Relaxed structures from a DFT study of an adlayer of acac on Ni-terminated δ-Ni2Si(100) (axes b < a < c)

They can include metastable forms and reference structures, such as a clean host or a free molecule. Learned potentials proposed many of the starting structures, and made any amorphous part.

A slab (C20H28Ni72O8Si36), relaxed in rev-vdW-DF2 with the first 48 atoms held:
164
Lattice="13.1821 0 0 -5.6624 11.904 0 0 0 27.5" pbc="T T F"
Ni -0.02 1.707 6
Ni 10.021 3.691 6
Ni 6.881 5.675 6
Ni 3.74 7.659 6
Ni 0.599 9.643 6
Ni -2.542 11.627 6
Ni 4.464 1.849 6.646
Ni 1.323 3.833 6.646
Ni -1.818 5.817 6.646
Ni 8.223 7.801 6.646
Ni 5.083 9.785 6.646
Ni 1.942 11.769 6.646
Si 8.826 1.8 6.872
Si 5.686 3.784 6.872
Si 2.545 5.768 6.872
Si -0.596 7.752 6.872
Si -3.737 9.736 6.872
Si 6.305 11.72 6.872
Si 2.235 1.8 7.232
Si -0.905 3.784 7.232
Si 9.136 5.768 7.232
Si 5.995 7.752 7.232
Si 2.854 9.736 7.232
Si -0.286 11.72 7.232
Ni 11.055 1.849 7.459
Ni 7.914 3.833 7.459
Ni 4.773 5.817 7.459
Ni 1.632 7.801 7.459
Ni -1.508 9.785 7.459
Ni -4.649 11.769 7.459
Ni 6.571 1.707 8.104
Ni 3.43 3.691 8.104
Ni 0.289 5.675 8.104
Ni -2.851 7.659 8.104
Ni 7.19 9.643 8.104
Ni 4.049 11.627 8.104
Ni 3.47 0.277 8.508
Ni 0.33 2.261 8.508
Ni 10.371 4.245 8.508
Ni 7.23 6.229 8.508
Ni 4.09 8.213 8.508
Ni 0.949 10.197 8.508
Ni 12.169 0.135 9.154
Ni 9.028 2.119 9.154
Ni 5.887 4.103 9.154
Ni 2.747 6.087 9.154
Ni -0.394 8.071 9.154
Ni -3.535 10.055 9.154
Si 7.812 0.171 9.323
Si 1.518 4.135 9.33
Si -1.605 6.124 9.305
Si 8.418 8.12 9.271
Si 5.261 10.093 9.336
Si 4.659 2.176 9.388
Si 11.248 2.137 9.748
Si 8.104 4.132 9.725
Si 1.808 8.101 9.747
Si -1.316 10.105 9.714
Si 1.192 0.167 9.758
Si 4.968 6.093 9.786
Ni 5.576 0.14 9.911
Ni -0.729 4.066 9.931
Ni 9.346 6.085 9.853
Ni 6.176 8.034 9.891
Ni 2.42 2.091 9.96
Ni 3.025 10.002 9.967
Ni 10.029 0.188 10.535
Ni 0.595 6.151 10.525
Ni 7.446 10.144 10.536
Ni 3.766 4.192 10.594
Ni -2.443 8.215 10.618
Ni 6.896 2.307 10.66
Ni 10.016 3.785 10.999
Ni 0.052 1.836 11.072
Ni 7.003 5.642 11.07
Ni 3.816 7.753 11.062
Ni 0.469 9.697 11.111
Ni -2.45 11.64 11.053
Ni -1.79 5.8 11.548
Ni 8.236 7.77 11.48
Ni 1.936 11.661 11.537
Ni 1.301 3.855 11.567
Ni 5.081 9.823 11.6
Ni 4.409 1.852 11.662
Si -3.746 9.697 11.894
Si 8.781 1.779 11.95
Si 2.59 5.759 11.979
Ni 11.045 1.842 12.055
Si 9.183 5.766 12.139
Si -0.639 7.713 12.114
Ni 1.613 7.794 12.062
Ni -4.645 11.761 12.079
Si 5.734 3.696 12.226
Ni 4.865 5.826 12.184
Si 6.027 7.807 12.204
Si -0.31 11.706 12.198
Si 6.288 11.672 12.24
Si 2.142 1.86 12.388
Si -1.024 3.834 12.449
Si 2.892 9.657 12.438
Ni 7.988 3.824 12.618
Ni -1.591 9.787 12.664
Ni 0.348 5.699 12.905
Ni 7.292 9.638 12.93
Ni 4.041 11.738 12.924
Ni 6.656 1.56 13.022
Ni 3.572 3.787 13.031
Ni -2.881 7.591 12.99
O 11.334 3.727 14.021
O 1.787 2.098 14.079
O 2.973 9.579 14.179
O 8.482 4.195 14.481
C 2.938 2.641 14.635
O 0.911 5.016 14.647
O -2.065 9.728 14.55
H 3.816 0.694 14.723
O 8.076 9.414 14.714
H 0.824 10.263 14.662
C 3.726 10.653 14.654
C 8.811 0.032 14.77
C 7.37 0.341 14.841
H 2.347 7.242 14.815
H -0.497 1.551 14.93
O 7.01 1.573 14.935
C -2.171 8.479 14.914
H 5.54 9.528 14.941
C 3.062 4.008 15.022
C 2.135 5.109 15
H 7.512 6.251 14.971
C -3.405 7.734 14.986
C 8.42 8.222 14.993
H -0.037 8.162 15.059
H 9.426 0.806 15.246
C 11.241 3.099 15.173
H 6.365 7.606 15.241
C 3.77 1.607 15.331
C 0.772 11.155 15.293
H -0.261 11.507 15.346
H 9.887 6.733 15.419
C 7.374 7.232 15.449
C 2.629 6.437 15.512
C 4.907 10.243 15.478
H 4.787 1.953 15.553
C 8.813 3.732 15.607
H 3.986 4.216 15.573
H -1.004 6.762 15.61
C -0.958 7.859 15.575
C -0.754 2.339 15.657
H 0.119 3.005 15.696
H 3.717 6.461 15.656
H 5.524 11.107 15.763
C 10.08 3.154 15.93
H 3.259 1.343 16.276
H 6.803 4.001 16.315
H 1.096 10.844 16.304
H 4.535 9.756 16.399
H 2.129 6.65 16.473
H 7.479 7.088 16.539
H 12.246 1.884 16.638
H -0.909 8.247 16.609
C 7.805 3.845 16.731
H 10.149 2.703 16.921
H 7.807 2.941 17.355
H 8.065 4.698 17.379

A slab (C20H28Ni72O8Si36), relaxed in rev-vdW-DF2 with the first 48 atoms held:
164
Lattice="13.1821 0 0 -5.6624 11.904 0 0 0 27.5" pbc="T T F"
Ni -0.02 1.707 6
Ni 10.021 3.691 6
Ni 6.881 5.675 6
Ni 3.74 7.659 6
Ni 0.599 9.643 6
Ni -2.542 11.627 6
Ni 4.464 1.849 6.646
Ni 1.323 3.833 6.646
Ni -1.818 5.817 6.646
Ni 8.223 7.801 6.646
Ni 5.083 9.785 6.646
Ni 1.942 11.769 6.646
Si 8.826 1.8 6.872
Si 5.686 3.784 6.872
Si 2.545 5.768 6.872
Si -0.596 7.752 6.872
Si -3.737 9.736 6.872
Si 6.305 11.72 6.872
Si 2.235 1.8 7.232
Si -0.905 3.784 7.232
Si 9.136 5.768 7.232
Si 5.995 7.752 7.232
Si 2.854 9.736 7.232
Si -0.286 11.72 7.232
Ni 11.055 1.849 7.459
Ni 7.914 3.833 7.459
Ni 4.773 5.817 7.459
Ni 1.632 7.801 7.459
Ni -1.508 9.785 7.459
Ni -4.649 11.769 7.459
Ni 6.571 1.707 8.104
Ni 3.43 3.691 8.104
Ni 0.289 5.675 8.104
Ni -2.851 7.659 8.104
Ni 7.19 9.643 8.104
Ni 4.049 11.627 8.104
Ni 3.47 0.277 8.508
Ni 0.33 2.261 8.508
Ni 10.371 4.245 8.508
Ni 7.23 6.229 8.508
Ni 4.09 8.213 8.508
Ni 0.949 10.197 8.508
Ni 12.169 0.135 9.154
Ni 9.028 2.119 9.154
Ni 5.887 4.103 9.154
Ni 2.747 6.087 9.154
Ni -0.394 8.071 9.154
Ni -3.535 10.055 9.154
Si 7.808 0.168 9.305
Si 1.517 4.133 9.324
Si -1.621 6.126 9.32
Si 8.426 8.111 9.322
Si 4.648 2.173 9.402
Si 5.268 10.1 9.36
Si 11.247 2.142 9.749
Si 8.096 4.127 9.75
Si 1.818 8.107 9.733
Si -1.313 10.095 9.721
Si 1.197 0.161 9.763
Si 4.964 6.097 9.781
Ni 5.559 0.119 9.892
Ni -0.732 4.078 9.927
Ni 9.34 6.073 9.914
Ni 6.181 8.048 9.887
Ni 2.413 2.091 9.967
Ni 3.031 10.012 9.969
Ni 10.049 0.2 10.543
Ni 0.588 6.162 10.515
Ni 6.829 2.18 10.578
Ni 3.759 4.192 10.591
Ni -2.455 8.234 10.595
Ni 7.464 10.131 10.567
Ni 0.071 1.834 11.049
Ni 10.093 3.826 11.027
Ni 6.977 5.785 11.017
Ni -2.446 11.625 11.041
Ni 3.831 7.752 11.051
Ni 0.54 9.735 11.069
Ni 1.969 11.717 11.527
Ni 1.274 3.879 11.567
Ni -1.812 5.886 11.585
Ni 8.277 7.741 11.554
Ni 5.069 9.81 11.633
Ni 4.346 1.833 11.687
Si 8.841 1.803 11.942
Si -3.715 9.723 11.933
Si 2.591 5.772 11.97
Ni 1.638 7.816 12.037
Ni 11.102 1.848 12.072
Ni 7.886 3.832 12.068
Si -0.608 7.769 12.071
Ni -4.64 11.775 12.094
Si 5.653 3.669 12.199
Ni 4.86 5.818 12.194
Si 6.043 7.79 12.196
Si -0.247 11.763 12.192
Si 6.299 11.646 12.252
Si -1.011 3.889 12.407
Si 9.233 5.745 12.421
Si 2.849 9.716 12.425
Si 2.07 1.906 12.46
Ni -1.477 9.856 12.646
Ni 0.374 5.763 12.89
Ni 4.067 11.759 12.942
Ni 6.714 1.633 13.002
Ni 3.507 3.804 13.021
Ni -2.842 7.773 12.978
Ni 7.295 9.613 12.976
O -1.716 4 14.04
O 8.953 5.262 14.102
O 1.717 2.138 14.165
O 2.785 9.697 14.157
O -1.573 9.658 14.559
H 3.876 0.825 14.701
C 2.887 2.717 14.654
O 0.87 5.087 14.658
C 3.617 10.7 14.661
H -3.403 11.182 14.713
C 8.815 0.129 14.759
C 7.393 0.541 14.842
O 7.417 8.99 14.841
H 12.085 1.53 14.943
O 7.102 1.799 14.899
H 2.237 7.337 14.86
C -3.511 8.273 14.878
C -2.103 8.504 14.912
C 8.654 9.327 14.898
H 0.822 10.463 14.908
C 3.023 4.09 15.011
C 2.094 5.189 14.999
C 11.074 3.383 15.109
H 5.217 9.32 15.084
C 8.853 4.565 15.193
H -0.206 7.51 15.156
H 9.48 0.834 15.272
C 3.781 1.721 15.328
H 6.75 4.367 15.265
H 9.306 7.319 15.266
C -4.178 10.728 15.338
H -5.078 11.355 15.331
C 0.779 11.429 15.418
H -0.249 11.789 15.426
H 4.783 2.12 15.529
H 3.959 4.308 15.536
C 2.6 6.519 15.5
H 3.696 6.566 15.545
C 4.697 10.164 15.545
C -1.193 7.544 15.634
C 11.984 2.349 15.68
C 9.836 3.693 15.687
H -1.605 6.527 15.678
H -0.188 2.772 15.79
H 5.437 10.933 15.807
C 7.556 4.755 15.914
H 7.364 5.831 16.058
H 3.309 1.416 16.281
H -3.767 10.675 16.364
H 2.192 6.687 16.512
H 4.22 9.807 16.478
H 1.097 11.255 16.464
H 11.619 1.948 16.633
H 9.586 3.177 16.613
H -1.057 7.917 16.666
H 7.527 4.228 16.874

A slab (C20H28Ni72O8Si36), relaxed in rev-vdW-DF2 with the first 48 atoms held:
164
Lattice="13.1821 0 0 -5.6624 11.904 0 0 0 27.5" pbc="T T F"
Ni -0.02 1.707 6
Ni 10.021 3.691 6
Ni 6.881 5.675 6
Ni 3.74 7.659 6
Ni 0.599 9.643 6
Ni -2.542 11.627 6
Ni 4.464 1.849 6.646
Ni 1.323 3.833 6.646
Ni -1.818 5.817 6.646
Ni 8.223 7.801 6.646
Ni 5.083 9.785 6.646
Ni 1.942 11.769 6.646
Si 8.826 1.8 6.872
Si 5.686 3.784 6.872
Si 2.545 5.768 6.872
Si -0.596 7.752 6.872
Si -3.737 9.736 6.872
Si 6.305 11.72 6.872
Si 2.235 1.8 7.232
Si -0.905 3.784 7.232
Si 9.136 5.768 7.232
Si 5.995 7.752 7.232
Si 2.854 9.736 7.232
Si -0.286 11.72 7.232
Ni 11.055 1.849 7.459
Ni 7.914 3.833 7.459
Ni 4.773 5.817 7.459
Ni 1.632 7.801 7.459
Ni -1.508 9.785 7.459
Ni -4.649 11.769 7.459
Ni 6.571 1.707 8.104
Ni 3.43 3.691 8.104
Ni 0.289 5.675 8.104
Ni -2.851 7.659 8.104
Ni 7.19 9.643 8.104
Ni 4.049 11.627 8.104
Ni 3.47 0.277 8.508
Ni 0.33 2.261 8.508
Ni 10.371 4.245 8.508
Ni 7.23 6.229 8.508
Ni 4.09 8.213 8.508
Ni 0.949 10.197 8.508
Ni 12.169 0.135 9.154
Ni 9.028 2.119 9.154
Ni 5.887 4.103 9.154
Ni 2.747 6.087 9.154
Ni -0.394 8.071 9.154
Ni -3.535 10.055 9.154
Si 7.808 0.168 9.305
Si 1.517 4.133 9.324
Si -1.621 6.126 9.32
Si 8.426 8.111 9.322
Si 4.647 2.173 9.402
Si 5.268 10.1 9.36
Si 11.247 2.142 9.749
Si 8.096 4.128 9.749
Si 1.818 8.107 9.733
Si -1.313 10.095 9.72
Si 1.196 0.161 9.763
Si 4.964 6.097 9.781
Ni 5.559 0.119 9.892
Ni -0.733 4.078 9.927
Ni 9.34 6.073 9.914
Ni 6.182 8.048 9.887
Ni 2.412 2.091 9.967
Ni 3.031 10.012 9.97
Ni 10.049 0.2 10.543
Ni 0.588 6.162 10.515
Ni 6.829 2.18 10.578
Ni 3.759 4.193 10.591
Ni -2.455 8.234 10.595
Ni 7.464 10.131 10.567
Ni 0.071 1.834 11.049
Ni 10.092 3.826 11.027
Ni 6.976 5.785 11.017
Ni -2.446 11.624 11.041
Ni 3.831 7.752 11.052
Ni 0.539 9.735 11.069
Ni 1.969 11.717 11.527
Ni 1.273 3.879 11.567
Ni -1.812 5.886 11.585
Ni 8.277 7.741 11.553
Ni 5.069 9.81 11.633
Ni 4.345 1.832 11.688
Si 8.841 1.803 11.942
Si -3.716 9.724 11.931
Si 2.591 5.772 11.97
Ni 1.638 7.816 12.037
Ni 11.102 1.848 12.072
Ni 7.885 3.831 12.067
Si -0.608 7.769 12.071
Ni -4.64 11.776 12.094
Si 5.652 3.669 12.198
Ni 4.859 5.818 12.194
Si 6.043 7.79 12.195
Si -0.248 11.762 12.191
Si 6.298 11.646 12.252
Si -1.011 3.889 12.407
Si 9.232 5.743 12.421
Si 2.849 9.715 12.425
Si 2.069 1.907 12.461
Ni -1.478 9.855 12.646
Ni 0.373 5.764 12.89
Ni 4.066 11.76 12.943
Ni 6.714 1.632 13.001
Ni 3.506 3.805 13.021
Ni -2.843 7.773 12.976
Ni 7.298 9.613 12.976
O -1.715 3.997 14.041
O 8.958 5.262 14.103
O 1.714 2.14 14.165
O 2.785 9.697 14.157
O -1.58 9.659 14.557
H 3.87 0.826 14.703
C 2.884 2.719 14.655
O 0.866 5.087 14.658
C 3.615 10.703 14.662
H -3.399 11.176 14.731
C 8.81 0.13 14.758
C 7.387 0.541 14.838
O 7.407 8.987 14.839
H 12.082 1.524 14.941
O 7.096 1.799 14.898
H 2.228 7.339 14.863
C -3.52 8.274 14.873
C -2.112 8.505 14.909
C 8.643 9.328 14.892
H 0.824 10.46 14.907
C 3.02 4.093 15.011
C 2.09 5.191 14.999
C 11.073 3.378 15.108
H 5.218 9.328 15.091
H 6.747 4.378 15.249
C 8.852 4.561 15.19
H -0.215 7.511 15.158
H 9.473 0.837 15.271
C 3.777 1.723 15.329
H 9.297 7.321 15.263
C -4.191 10.727 15.338
H -5.087 11.36 15.313
C 0.773 11.428 15.412
H -0.257 11.784 15.411
H 4.78 2.121 15.53
H 3.955 4.311 15.536
C 2.594 6.521 15.501
H 3.691 6.57 15.544
C -1.204 7.545 15.633
C 4.693 10.17 15.55
C 11.982 2.344 15.678
C 9.834 3.686 15.683
H -1.615 6.527 15.675
H -0.189 2.764 15.789
H 5.429 10.941 15.814
C 7.553 4.749 15.907
H 7.369 5.824 16.065
H 3.306 1.419 16.283
H -3.805 10.671 16.374
H 2.189 6.686 16.515
H 4.214 9.812 16.482
H 1.084 11.261 16.462
H 11.616 1.942 16.632
H 9.581 3.167 16.608
H -1.071 7.917 16.665
H 7.516 4.209 16.859

A slab (C20H28Ni72O8Si36), relaxed in rev-vdW-DF2 with the first 48 atoms held:
164
Lattice="13.1821 0 0 -5.6624 11.904 0 0 0 27.5" pbc="T T F"
Ni -0.02 1.707 6
Ni 10.021 3.691 6
Ni 6.881 5.675 6
Ni 3.74 7.659 6
Ni 0.599 9.643 6
Ni -2.542 11.627 6
Ni 4.464 1.849 6.646
Ni 1.323 3.833 6.646
Ni -1.818 5.817 6.646
Ni 8.223 7.801 6.646
Ni 5.083 9.785 6.646
Ni 1.942 11.769 6.646
Si 8.826 1.8 6.872
Si 5.686 3.784 6.872
Si 2.545 5.768 6.872
Si -0.596 7.752 6.872
Si -3.737 9.736 6.872
Si 6.305 11.72 6.872
Si 2.235 1.8 7.232
Si -0.905 3.784 7.232
Si 9.136 5.768 7.232
Si 5.995 7.752 7.232
Si 2.854 9.736 7.232
Si -0.286 11.72 7.232
Ni 11.055 1.849 7.459
Ni 7.914 3.833 7.459
Ni 4.773 5.817 7.459
Ni 1.632 7.801 7.459
Ni -1.508 9.785 7.459
Ni -4.649 11.769 7.459
Ni 6.571 1.707 8.104
Ni 3.43 3.691 8.104
Ni 0.289 5.675 8.104
Ni -2.851 7.659 8.104
Ni 7.19 9.643 8.104
Ni 4.049 11.627 8.104
Ni 3.47 0.277 8.508
Ni 0.33 2.261 8.508
Ni 10.371 4.245 8.508
Ni 7.23 6.229 8.508
Ni 4.09 8.213 8.508
Ni 0.949 10.197 8.508
Ni 12.169 0.135 9.154
Ni 9.028 2.119 9.154
Ni 5.887 4.103 9.154
Ni 2.747 6.087 9.154
Ni -0.394 8.071 9.154
Ni -3.535 10.055 9.154
Si 7.808 0.168 9.304
Si 1.517 4.133 9.325
Si -1.621 6.126 9.32
Si 8.426 8.111 9.321
Si 4.647 2.173 9.403
Si 5.268 10.1 9.36
Si 11.247 2.142 9.749
Si 8.096 4.128 9.75
Si 1.818 8.107 9.733
Si -1.313 10.095 9.72
Si 1.197 0.161 9.763
Si 4.964 6.098 9.781
Ni 5.56 0.119 9.892
Ni -0.733 4.078 9.928
Ni 9.34 6.074 9.914
Ni 6.182 8.048 9.887
Ni 2.412 2.091 9.968
Ni 3.031 10.013 9.97
Ni 10.05 0.201 10.543
Ni 0.588 6.162 10.515
Ni 6.828 2.18 10.579
Ni 3.759 4.193 10.591
Ni -2.455 8.236 10.595
Ni 7.464 10.132 10.567
Ni 0.071 1.834 11.048
Ni 10.092 3.827 11.027
Ni 6.978 5.787 11.016
Ni -2.445 11.624 11.041
Ni 3.832 7.753 11.052
Ni 0.54 9.736 11.069
Ni 1.97 11.718 11.526
Ni 1.272 3.88 11.568
Ni -1.813 5.888 11.584
Ni 8.277 7.744 11.552
Ni 5.07 9.811 11.634
Ni 4.344 1.832 11.689
Si 8.842 1.805 11.94
Si -3.714 9.726 11.934
Si 2.591 5.773 11.97
Ni 1.639 7.817 12.037
Ni 11.103 1.851 12.072
Ni 7.884 3.832 12.068
Si -0.607 7.77 12.07
Ni -4.638 11.777 12.094
Si 5.652 3.669 12.198
Ni 4.86 5.819 12.193
Si 6.043 7.792 12.196
Si -0.247 11.763 12.192
Si 6.3 11.648 12.25
Si -1.014 3.892 12.409
Si 9.23 5.747 12.419
Si 2.848 9.717 12.425
Si 2.068 1.909 12.463
Ni -1.476 9.855 12.647
Ni 0.372 5.765 12.889
Ni 4.067 11.762 12.942
Ni 6.715 1.632 13.002
Ni 3.505 3.807 13.021
Ni -2.843 7.775 12.978
Ni 7.298 9.615 12.976
O -1.726 4.009 14.04
O 8.939 5.267 14.098
O 1.714 2.142 14.168
O 2.783 9.701 14.157
O -1.569 9.651 14.558
H 3.876 0.834 14.702
C 2.884 2.723 14.655
O 0.864 5.09 14.659
C 3.614 10.707 14.661
C 8.812 0.135 14.757
C 7.389 0.547 14.838
O 7.409 8.999 14.842
H -3.355 11.16 14.763
H 12.071 1.538 14.948
O 7.099 1.805 14.899
H 2.217 7.344 14.866
C -3.519 8.279 14.874
C -2.11 8.502 14.912
C 8.647 9.336 14.892
H 0.82 10.467 14.909
C 3.019 4.098 15.01
C 2.088 5.195 14.998
C 11.064 3.394 15.11
H 5.215 9.328 15.088
C 8.842 4.574 15.191
H -0.223 7.491 15.163
H 9.476 0.841 15.27
C 3.78 1.73 15.329
H 6.738 4.38 15.262
H 9.293 7.328 15.265
C -4.183 10.734 15.338
H -5.064 11.384 15.268
C 0.776 11.435 15.416
H -0.253 11.793 15.424
H 4.782 2.13 15.53
H 3.955 4.318 15.534
C 2.592 6.526 15.499
H 3.689 6.579 15.532
C 4.693 10.172 15.548
C -1.21 7.537 15.639
C 11.974 2.361 15.682
C 9.827 3.704 15.688
H -1.632 6.524 15.687
H -0.196 2.782 15.788
H 5.432 10.942 15.809
C 7.545 4.764 15.912
H 7.355 5.839 16.059
H 3.309 1.425 16.283
H -3.846 10.679 16.391
H 2.195 6.687 16.517
H 4.215 9.817 16.48
H 1.094 11.264 16.463
H 11.612 1.964 16.638
H 9.577 3.19 16.616
H -1.073 7.913 16.67
H 7.515 4.234 16.871

A slab (C25H35Ni72O10Si36), relaxed in rev-vdW-DF2 with the first 48 atoms held:
178
Lattice="13.1821 0 0 -5.6624 11.904 0 0 0 27.5" pbc="T T F"
Ni -0.02 1.707 6
Ni 10.021 3.691 6
Ni 6.881 5.675 6
Ni 3.74 7.659 6
Ni 0.599 9.643 6
Ni -2.542 11.627 6
Ni 4.464 1.849 6.646
Ni 1.323 3.833 6.646
Ni -1.818 5.817 6.646
Ni 8.223 7.801 6.646
Ni 5.083 9.785 6.646
Ni 1.942 11.769 6.646
Si 8.826 1.8 6.872
Si 5.686 3.784 6.872
Si 2.545 5.768 6.872
Si -0.596 7.752 6.872
Si -3.737 9.736 6.872
Si 6.305 11.72 6.872
Si 2.235 1.8 7.232
Si -0.905 3.784 7.232
Si 9.136 5.768 7.232
Si 5.995 7.752 7.232
Si 2.854 9.736 7.232
Si -0.286 11.72 7.232
Ni 11.055 1.849 7.459
Ni 7.914 3.833 7.459
Ni 4.773 5.817 7.459
Ni 1.632 7.801 7.459
Ni -1.508 9.785 7.459
Ni -4.649 11.769 7.459
Ni 6.571 1.707 8.104
Ni 3.43 3.691 8.104
Ni 0.289 5.675 8.104
Ni -2.851 7.659 8.104
Ni 7.19 9.643 8.104
Ni 4.049 11.627 8.104
Ni 3.47 0.277 8.508
Ni 0.33 2.261 8.508
Ni 10.371 4.245 8.508
Ni 7.23 6.229 8.508
Ni 4.09 8.213 8.508
Ni 0.949 10.197 8.508
Ni 12.169 0.135 9.154
Ni 9.028 2.119 9.154
Ni 5.887 4.103 9.154
Ni 2.747 6.087 9.154
Ni -0.394 8.071 9.154
Ni -3.535 10.055 9.154
Si 7.79 0.187 9.308
Si 1.525 4.135 9.257
Si -1.619 6.139 9.332
Si 8.43 8.101 9.306
Si 5.287 10.091 9.288
Si 4.645 2.166 9.385
Si 1.214 0.162 9.745
Si 11.229 2.14 9.777
Si 8.084 4.125 9.76
Si 4.961 6.111 9.757
Si 1.816 8.096 9.77
Si -1.323 10.068 9.761
Ni 3.057 10.052 9.833
Ni 5.553 0.117 9.897
Ni 2.411 2.086 9.945
Ni -0.72 4.085 9.854
Ni 9.327 6.051 9.895
Ni 6.189 8.044 9.878
Ni 7.539 10.101 10.541
Ni 6.811 2.218 10.583
Ni 3.761 4.176 10.557
Ni 0.58 6.197 10.584
Ni -2.53 8.124 10.581
Ni 10.028 0.25 10.658
Ni -0.007 1.799 11.037
Ni 0.689 9.767 11.036
Ni 10.075 3.731 11.061
Ni 6.956 5.818 11.077
Ni 3.806 7.786 11.06
Ni -2.45 11.706 11.072
Ni 1.329 3.842 11.465
Ni 5.16 9.793 11.538
Ni -1.859 5.817 11.586
Ni 8.252 7.837 11.565
Ni 1.928 11.83 11.559
Ni 4.412 1.84 11.674
Si 6.33 11.717 11.86
Si 8.8 1.804 11.952
Si 2.513 5.769 11.995
Si -3.72 9.731 12.007
Si 5.623 3.745 12.132
Si -0.901 3.773 12.137
Ni 7.874 3.844 12.12
Ni 4.764 5.832 12.135
Ni -1.467 9.727 12.126
Si 2.888 9.779 12.098
Ni -4.626 11.785 12.079
Si 9.105 5.756 12.245
Si -0.618 7.633 12.193
Si 6.002 7.738 12.226
Ni 1.628 7.83 12.196
Si -0.301 11.68 12.235
Ni 11.06 1.836 12.414
Si 2.11 1.881 12.425
Ni 3.441 3.812 12.97
Ni 0.326 5.601 12.985
Ni 7.265 9.854 13.043
Ni 6.679 1.852 13.094
Ni -2.82 7.84 13.094
Ni 4.004 11.498 13.148
O 5.728 0.113 13.97
O 9.292 6.184 14.003
O 6.278 8.234 13.959
O 1.718 2.061 14.123
O 10.654 1.044 14.24
H 10.238 3.63 14.32
H 1.06 9.464 14.371
C 2.74 2.852 14.641
H 6.63 5.621 14.619
O 3.736 10.446 14.75
C 2.637 4.262 14.813
O 0.247 4.771 14.752
O 7.824 10.425 14.809
H 8.595 3.784 14.936
C 1.468 5.162 14.861
H -0.634 9.62 14.866
H 4.01 1.16 15.034
O 6.966 2.37 14.982
O -2.534 8.401 14.987
C 9.636 4.088 15.126
C 9.791 5.558 15.068
H 2.605 7.019 15.08
C 6.624 7.698 15.12
C 0.392 9.931 15.121
C 0.534 11.403 15.05
H 5.087 6.218 15.221
C 11.14 0.883 15.423
H 0.011 1.383 15.417
H -1.026 2.795 15.418
H 3.479 4.673 15.384
C 6.177 6.296 15.366
H 0.853 7.144 15.425
C 3.67 2.076 15.53
C 1.738 6.504 15.522
C 12.254 1.786 15.841
H 4.541 2.672 15.83
C 7.854 9.751 15.876
C 4.213 10.682 15.913
C 7.048 1.638 16.012
C -2.43 7.659 16.008
C 6.761 0.244 16.062
H 9.977 3.692 16.091
C -2.775 6.278 16.066
C 7.329 8.431 16.051
H 0.666 9.558 16.116
C 5.028 11.768 16.28
H 3.107 1.785 16.439
H 6.447 5.958 16.376
H 1.947 6.336 16.597
H 4.24 8.655 16.604
H -3.747 10.917 16.718
H -0.828 1.837 16.934
H -2.466 5.725 16.953
H 7.523 7.944 17.008
C 3.878 9.635 16.951
H 1.368 11.62 16.977
H 2.785 9.553 17.055
C -4.675 10.432 17.054
H 7.469 3.379 17.209
H -1.771 9.355 17.167
C 7.537 2.287 17.286
C -1.826 8.264 17.256
H 5.424 11.768 17.296
H -0.806 7.867 17.397
H 7.837 11.228 17.417
H 8.593 2.009 17.451
H -4.467 9.743 17.882
H 4.321 9.857 17.93
H -2.405 7.989 18.149
H 6.964 1.935 18.155
